Relaxed surfaces of RhPd2Te2Se (Pnma)

Miller indices refer to the conventional cell with roughly a = 5.6 Å, b = 4.0 Å, c = 20.9 Å. A slab's termination, or an adsorbate's site, needn't be the most stable one. Unless it was free, the lattice is the bulk crystal's, which may come from another functional.

A (001) slab (8 Pd, 4 Rh, 4 Se and 8 Te atoms), relaxed in PBEsol with the first 14 atoms held:
24
Lattice="3.9813 0 0 0 5.5917 0 0 0 34.2616" pbc="T T F"
Pd 2.986 2.752 11.927
Rh 2.986 5.59 11.871
Te 0.995 4.3 13.055
Te 2.986 1.292 14.271
Pd 0.995 2.84 15.398
Rh 0.995 0.002 15.454
Se 2.986 4.33 16.545
Te 0.995 1.398 17.716
Pd 2.986 2.871 18.821
Pd 2.986 0.075 19.05
Te 0.995 4.194 20.156
Se 2.986 1.534 21.326
Rh 0.995 2.797 22.418
Pd 0.995 0.044 22.473
Te 2.986 1.385 7.245
Pd 0.995 5.557 8.397
Pd 0.995 2.74 8.512
Te 2.986 4.194 9.554
Se 0.995 1.274 10.86
Te 2.986 4.071 23.546
Te 0.995 1.449 24.85
Rh 2.986 2.848 25.839
Pd 2.986 5.569 25.904
Se 0.995 4.063 26.888

A (001) slab (8 Pd, 4 Rh, 4 Se and 8 Te atoms), relaxed in PBEsol:
24
Lattice="3.9813 0 0 0 5.5917 0 0 0 34.2163" pbc="T T F"
Te 0.995 1.666 7.197
Pd 2.986 0.109 8.266
Rh 2.986 2.897 8.433
Se 0.995 4.282 9.208
Te 2.986 1.575 10.658
Pd 0.995 5.513 11.483
Pd 0.995 2.723 12.114
Te 2.986 4.347 12.977
Se 0.995 1.341 14.313
Rh 2.986 0.049 15.302
Pd 2.986 2.814 15.389
Te 0.995 4.322 16.483
Te 2.986 1.269 17.733
Pd 0.995 2.777 18.827
Rh 0.995 5.542 18.914
Se 2.986 4.25 19.903
Te 0.995 1.244 21.239
Pd 2.986 2.869 22.102
Pd 2.986 0.079 22.733
Te 0.995 4.016 23.558
Se 2.986 1.31 25.008
Rh 0.995 2.695 25.783
Pd 0.995 5.482 25.95
Te 2.986 3.926 27.019

A (112) slab (32 Pd, 16 Rh, 16 Se and 32 Te atoms), relaxed in PBEsol with the first 36 atoms held:
96
Lattice="6.8642 0 0 -2.2459 22.0671 0 0 0 26.6706" pbc="T T F"
Se 0.514 19.812 11.186
Se 2.791 14.765 11.331
Pd 1.702 17.387 11.326
Pd 2.948 6.328 11.409
Te -0.53 15.861 11.75
Rh 1.733 2.427 11.862
Te 1.661 10.947 11.872
Rh 0.608 13.461 11.86
Te 5.266 12.073 12.347
Rh -0.544 9.559 12.358
Rh -1.67 20.594 12.357
Te 0.593 7.159 12.468
Pd 3.98 16.692 12.809
Pd 5.225 5.633 12.892
Se 4.136 8.255 12.887
Se 6.414 3.209 13.032
Te 2.871 4.351 13.301
Pd 4.045 1.89 13.419
Pd 2.85 12.938 13.37
Te 2.989 21.468 13.539
Te 1.63 0.599 13.779
Pd 1.768 9.129 13.948
Pd 0.573 20.177 13.899
Te 1.747 17.716 14.017
Se -1.795 18.858 14.286
Se 0.482 13.812 14.431
Pd -0.607 16.434 14.426
Pd 0.639 5.375 14.509
Te 4.025 14.908 14.85
Rh 6.288 1.474 14.962
Te -0.648 9.994 14.972
Rh 5.163 12.508 14.96
Te 2.957 11.12 15.447
Rh 4.011 8.606 15.458
Rh 2.885 19.64 15.457
Te 5.148 6.206 15.568
Te 2.804 1.136 7.288
Te 5.741 2.463 7.252
Te -0.806 19.843 7.579
Pd 0.141 0.182 7.908
Se 4.391 16.027 7.937
Se 2.794 20.698 8.001
Te 1.519 17.115 8.085
Pd 1.17 2.816 8.233
Pd 3.799 18.445 8.334
Te 3.396 12.226 8.455
Te 2.402 8.114 8.645
Rh 3.814 3.133 8.87
Rh 2.477 14.831 8.938
Pd -0.357 15.472 8.898
Rh 0.648 21.42 9.207
Pd 4.817 7.444 9.275
Rh 1.478 10.614 9.298
Te 0.406 13.016 9.253
Pd -0.438 18.096 9.629
Pd 0.583 6.473 9.731
Pd 5.312 11.055 9.788
Se -0.333 9.012 9.884
Se 1.877 4.241 10.031
Te 5.172 5.079 10.177
Pd 6.23 2.555 10.291
Pd 4.808 13.75 10.285
Te 0.782 0.306 10.497
Pd 3.103 21.05 10.476
Te 3.918 1.364 10.725
Pd 3.369 9.25 10.793
Te 4.128 18.621 10.972
Se 1.804 7.311 15.815
Pd 1.652 15.397 15.867
Se 4.12 2.511 16.012
Te 0.57 3.426 16.276
Pd 1.773 0.921 16.476
Pd 2.757 5.004 16.485
Te 0.555 20.402 16.587
Rh 0.992 17.857 16.661
Pd -1.668 18.419 16.69
Pd 0.411 11.605 16.874
Te 3.917 21.696 16.88
Pd -0.372 8.24 16.99
Pd -0.616 14.308 17.004
Pd 3.915 15.928 17.306
Pd 5.311 4.45 17.616
Se 3.013 18.189 17.768
Rh 4.229 1.077 17.889
Rh 3.062 11.409 17.92
Te 2.028 13.87 18.013
Te 4.1 8.934 18.114
Se 5.238 12.397 18.103
Rh 1.968 7.336 18.191
Te -0.574 16.593 18.234
Te 1.028 9.79 18.724
Se 2.093 1.425 18.889
Pd 1.091 3.688 18.879
Se 0.066 6.001 19.016
Te 3.189 5.229 19.159
Te 5.57 2.542 19.482

A (103) slab (24 Pd, 12 Rh, 12 Se and 24 Te atoms), relaxed in PBEsol with the first 24 atoms held:
72
Lattice="3.9813 0 0 0 26.9496 0 0 0 26.2817" pbc="T T F"
Se 0.995 8.523 11.546
Te 0.995 17.518 11.712
Te 0.995 26.621 11.751
Rh 2.986 1.401 12.025
Pd 2.986 10.349 11.998
Rh 0.995 14.878 12.027
Pd 0.995 5.731 12.059
Pd 0.995 23.878 12.068
Pd 2.986 19.299 12.177
Se 0.995 3.042 12.334
Te 0.995 21.167 12.382
Te 0.995 12.195 12.508
Te 2.986 14.755 13.774
Te 2.986 5.783 13.9
Se 2.986 23.908 13.948
Pd 0.995 7.65 14.105
Pd 2.986 3.071 14.214
Pd 2.986 21.219 14.223
Rh 2.986 12.072 14.255
Pd 0.995 16.601 14.283
Rh 0.995 25.549 14.257
Te 2.986 0.328 14.531
Te 2.986 9.432 14.57
Se 2.986 18.426 14.735
Te 0.995 13.433 7.043
Se 0.995 5.225 7.164
Te 0.995 22.887 7.36
Se 0.995 26.001 7.413
Pd 2.986 6.689 7.664
Te 0.995 8.509 7.708
Te 0.995 16.943 7.695
Rh 2.986 24.64 7.765
Pd 2.986 15.093 7.923
Rh 0.995 11.031 8.198
Pd 0.995 19.356 8.719
Pd 0.995 0.997 8.83
Pd 0.995 4.493 9.522
Te 2.986 2.503 9.606
Rh 2.986 8.801 9.588
Te 2.986 11.491 9.655
Pd 0.995 13.456 9.655
Pd 2.986 17.513 9.657
Se 2.986 20.343 9.75
Rh 0.995 21.985 9.827
Pd 2.986 26.436 9.915
Te 2.986 23.746 10.166
Te 2.986 6.178 10.268
Se 2.986 15.069 10.5
Se 0.995 11.881 15.782
Te 0.995 20.771 16.013
Te 0.995 3.203 16.115
Pd 0.995 0.513 16.367
Rh 2.986 4.965 16.455
Se 0.995 6.607 16.532
Pd 0.995 9.437 16.625
Pd 2.986 13.494 16.627
Te 0.995 15.459 16.627
Rh 0.995 18.148 16.693
Te 0.995 24.447 16.675
Pd 2.986 22.457 16.759
Pd 2.986 25.953 17.452
Pd 2.986 7.594 17.563
Rh 2.986 15.919 18.084
Pd 0.995 11.856 18.359
Rh 0.995 2.31 18.517
Te 2.986 10.007 18.586
Te 2.986 18.441 18.574
Pd 0.995 20.261 18.618
Se 2.986 0.948 18.869
Te 2.986 4.062 18.922
Se 2.986 21.724 19.118
Te 2.986 13.517 19.239

A (110) slab (32 Pd, 16 Rh, 16 Se and 32 Te atoms), relaxed in PBEsol with the first 34 atoms held:
96
Lattice="6.8642 0 0 0 21.0923 0 0 0 27.364" pbc="T T F"
Se 4.105 2.883 11.329
Te 0.648 11.154 11.311
Pd 5.096 12.282 12.035
Pd 1.639 15.934 12.017
Pd 1.736 1.736 12.086
Pd 5.194 5.387 12.104
Rh 1.701 8.755 12.061
Rh 5.131 19.301 12.06
Te 6.185 0.608 12.81
Se 2.728 13.429 12.792
Te 2.839 6.493 12.871
Te 6.271 14.599 12.871
Te 2.925 20.484 12.933
Se 6.382 7.663 12.95
Pd 3.917 15.705 13.638
Rh 3.979 1.791 13.683
Pd 0.607 5.159 13.726
Pd 4.014 8.81 13.708
Rh 0.544 12.337 13.681
Pd 0.51 19.357 13.656
Te 1.598 9.938 14.431
Se 5.006 18.21 14.414
Te 5.117 4.053 14.493
Te 1.684 17.039 14.493
Se 1.795 2.883 14.572
Te 5.203 11.154 14.554
Pd 6.291 1.736 15.329
Pd 2.884 5.387 15.347
Rh 6.257 8.755 15.304
Pd 2.787 12.282 15.278
Pd 6.194 15.934 15.26
Rh 2.822 19.301 15.303
Se 0.419 13.429 16.035
Te 3.876 0.608 16.053
Te 2.696 4.691 7.59
Te 5.694 10.222 7.721
Te 6.117 16.528 7.728
Se 5.889 2.231 7.808
Se 2.297 17.574 7.751
Pd 5.284 4.547 8.143
Te 2.739 11.162 8.066
Pd 4.441 18.364 8.4
Rh 1.003 3.145 8.677
Pd 3.761 15.72 8.822
Pd 3.685 2.432 8.902
Rh 3.753 8.906 8.945
Pd 0.229 12.101 8.879
Rh 0.373 18.505 8.913
Pd 0.717 5.862 9.072
Te 1.566 14.454 9.455
Te 1.765 0.742 9.571
Te 5.075 6.674 9.597
Se 1.637 8.006 9.647
Se 4.96 13.5 9.598
Te 5.395 20.328 9.692
Pd 6.343 9.151 10.088
Rh 6.195 1.684 10.304
Pd 2.997 4.929 10.291
Pd 6.252 15.829 10.339
Rh 2.845 12.312 10.391
Pd 2.718 19.375 10.376
Te 0.511 3.989 11.122
Te 3.988 17.05 11.234
Te 3.947 9.994 11.251
Se 0.548 18.135 11.262
Te 0.536 6.504 16.13
Se 3.976 7.589 16.102
Te 0.576 20.54 16.113
Te 4.013 14.535 16.242
Rh 1.678 1.766 16.973
Pd 5.136 5.282 17.025
Pd 1.806 8.829 16.988
Rh 5.192 12.23 17.06
Pd 1.526 15.475 17.073
Pd 5.044 19.697 17.276
Te 5.993 9.782 17.672
Se 2.886 18.552 17.717
Se 6.427 2.954 17.766
Te 2.759 11.288 17.793
Te 6.313 17.22 17.767
Te 2.958 3.908 17.909
Pd 3.807 16.408 18.292
Rh 0.77 19.452 18.419
Pd 4.294 1.555 18.485
Pd 0.762 5.174 18.542
Rh 4.15 7.959 18.451
Pd 0.839 12.978 18.462
Rh 3.52 13.691 18.687
Pd 0.082 7.818 18.964
Pd 6.104 15.093 19.221
Te 1.784 0.616 19.298
Te 5.27 5.982 19.636
Se 2.226 7.027 19.613
Se 5.499 12.778 19.556
Te 5.693 20.768 19.643
Te 1.827 15.237 19.774
